Relaxed structures from a DFT study of Zr(NMe2)4 adsorbed on a free monolayer of MoS2

They can include metastable forms and reference structures, such as a clean host or a free molecule. Learned potentials proposed many of the starting structures, and made any amorphous part.

A slab (C8H24Mo16N4S32Zr), relaxed in r2SCAN+rVV10 with the first atom held:
85
Lattice="12.6927 0 0 -6.3464 10.9922 0 0 0 27" pbc="T T F"
S 1.587 0.916 5
S 4.759 0.915 4.999
S 7.937 0.914 5.003
S 11.108 0.915 5.005
S 0.003 3.662 5
S 3.174 3.665 5.004
S 6.347 3.666 5.001
S 9.52 3.661 5.001
S -1.585 6.414 5.003
S 1.588 6.412 5.005
S 4.759 6.411 5.002
S 7.938 6.411 5.001
S -3.171 9.16 5.004
S 0.002 9.16 5.005
S 3.175 9.16 5.005
S 6.348 9.162 4.999
Mo 0.004 1.831 6.559
Mo 3.172 1.832 6.556
Mo 6.348 1.833 6.552
Mo 9.522 1.832 6.56
Mo -1.585 4.579 6.552
Mo 1.587 4.579 6.56
Mo 4.761 4.579 6.559
Mo 7.935 4.58 6.557
Mo -3.172 7.328 6.559
Mo 0.002 7.327 6.56
Mo 3.175 7.328 6.56
Mo 6.349 7.327 6.551
Mo -4.758 10.078 6.557
Mo -1.585 10.077 6.559
Mo 1.588 10.076 6.56
Mo 4.763 10.075 6.561
S 1.589 0.915 8.122
S 4.76 0.921 8.103
S 7.931 0.917 8.115
S 11.111 0.916 8.117
S -0.001 3.662 8.107
S 3.173 3.661 8.116
S 6.348 3.662 8.113
S 9.523 3.665 8.113
S -1.585 6.408 8.115
S 1.589 6.412 8.116
S 4.764 6.414 8.114
S 7.933 6.412 8.113
S -3.174 9.162 8.117
S 0.001 9.159 8.115
S 3.174 9.16 8.116
S 6.354 9.157 8.106
H 4.896 2.327 10.639
H -1.281 3.185 10.606
H 0.574 4.792 10.618
H 5.077 9.049 10.574
H -0.888 10.871 10.555
H 7.472 8.29 10.695
H 2.214 4.232 10.936
H -2.157 9.699 10.912
H 4.708 10.748 10.859
N 0.728 2.753 11.134
N 6.73 10.232 11.133
N 3.635 0.714 11.212
C 5.325 9.916 11.205
C -1.727 10.65 11.23
C 1.175 4.122 11.251
H 11.651 1.631 11.393
C -0.697 2.672 11.387
Zr 1.601 0.889 11.475
C 4.252 2.001 11.471
C -5.163 9.071 11.47
H 3.493 2.781 11.614
H -4.101 9.334 11.57
H 5.017 9.658 12.231
H -1.298 10.517 12.236
H 1.084 4.494 12.284
H 4.869 1.984 12.382
H -0.974 3.12 12.354
H 7.221 8.624 12.427
N 1.64 0.801 13.54
H -0.467 0.817 13.572
H 3.701 0.699 13.903
C 0.384 0.795 14.259
C 2.758 0.731 14.449
H 0.286 1.664 14.929
H -6.07 10.885 14.882
H 2.79 1.596 15.131
H -3.639 10.823 15.083

A slab (C8H24Mo16N4S32Zr), relaxed in r2SCAN+rVV10 with the first atom held:
85
Lattice="12.6927 0 0 -6.3464 10.9922 0 0 0 27" pbc="T T F"
S 1.587 0.916 5
S 4.759 0.918 4.996
S 7.934 0.92 4.993
S 11.11 0.92 4.995
S 0.001 3.666 4.992
S 3.175 3.667 4.991
S 6.347 3.668 4.992
S 9.52 3.668 4.991
S -1.587 6.419 4.991
S 1.588 6.418 4.988
S 4.763 6.418 4.994
S 7.933 6.42 4.994
S -3.175 9.17 5
S -0.001 9.168 4.995
S 3.175 9.167 4.993
S 6.352 9.167 5
Mo 3.173 1.836 6.55
Mo 6.347 1.837 6.548
Mo 9.521 1.836 6.547
Mo -1.586 4.586 6.546
Mo 1.588 4.587 6.544
Mo 4.761 4.584 6.547
Mo 7.934 4.584 6.547
Mo -3.171 7.335 6.548
Mo 0.002 7.333 6.546
Mo 3.173 7.333 6.546
Mo 1.588 10.082 6.549
Mo 0.002 1.836 6.554
Mo 6.347 7.335 6.553
Mo -4.759 10.082 6.563
Mo -1.587 10.081 6.556
Mo 4.762 10.08 6.551
S 1.591 0.924 8.117
S 4.758 0.924 8.102
S 7.934 0.921 8.106
S 11.106 0.917 8.103
S 0.002 3.677 8.098
S 3.172 3.671 8.103
S 6.347 3.669 8.105
S 9.522 3.669 8.104
S -1.584 6.418 8.103
S 1.588 6.417 8.102
S 4.755 6.415 8.1
S 7.939 6.417 8.098
S -3.172 9.161 8.117
S 0.005 9.161 8.103
S 3.174 9.163 8.105
S 6.343 9.167 8.117
H -1.062 2.136 10.523
H 6.625 6.417 10.504
H -0.912 10.84 10.57
H 4.049 1.883 10.745
H 0.68 2.311 10.722
H -3.543 6.75 10.765
H 5.579 7.797 10.84
H -1.664 9.265 10.808
H 4.27 10.821 10.855
C -0.207 1.836 11.147
N -0.059 0.403 11.191
C 6.453 7.25 11.2
C -1.623 10.284 11.198
N -2.929 10.901 11.187
N 7.605 8.113 11.292
C 3.512 1.316 11.521
H 2.518 1.772 11.605
C -3.882 7.37 11.608
Zr -4.818 10.124 11.595
C 5.059 10.755 11.62
H 5.219 9.687 11.819
H -3.059 8.049 11.864
H -0.383 2.263 12.149
H 6.204 6.804 12.176
H -1.193 10.25 12.213
H 11.015 0.205 12.549
H 4.034 1.483 12.476
H 8.665 6.706 12.472
H 1.548 1.23 13.678
N -4.906 10.118 13.659
H 7.59 8.064 14.027
C 1.476 0.385 14.371
C -5.042 9.008 14.571
H 0.567 0.537 14.974
H 2.334 0.45 15.057
H 6.741 9.099 15.186
H -4.192 8.942 15.27

The free adsorbate (C8H24N4Zr), relaxed in r2SCAN+rVV10:
37
C8H24N4Zr
Zr 0.03 -0.013 -0.048
C -0.516 -2.886 -0.374
N -1.001 -1.602 -0.838
C -2.163 -1.722 -1.684
H -1.279 -3.436 0.198
H -0.197 -3.532 -1.206
H 0.352 -2.759 0.287
H -1.95 -2.317 -2.585
H -2.5 -0.735 -2.003
H -2.998 -2.217 -1.164
C 1.015 0.086 2.967
N -0.048 -0.145 2.016
C -1.273 -0.553 2.668
H 1.238 -0.816 3.558
H 1.935 0.38 2.456
H 0.758 0.882 3.682
H -2.055 -0.762 1.929
H -1.657 0.224 3.347
H -1.136 -1.467 3.266
C 2.759 -0.923 -1.515
N 1.971 -0.016 -0.717
C 2.702 1.173 -0.333
H 2.168 -1.8 -1.786
H 3.653 -1.269 -0.976
H 3.106 -0.451 -2.446
H 3.578 0.941 0.291
H 3.059 1.74 -1.207
H 2.063 1.853 0.248
C -0.512 2.487 -1.805
N -0.932 1.702 -0.664
C -2.019 2.33 0.052
H 0.324 2.004 -2.319
H -1.326 2.609 -2.535
H -0.187 3.497 -1.511
H -2.312 1.73 0.917
H -1.744 3.33 0.422
H -2.907 2.454 -0.586
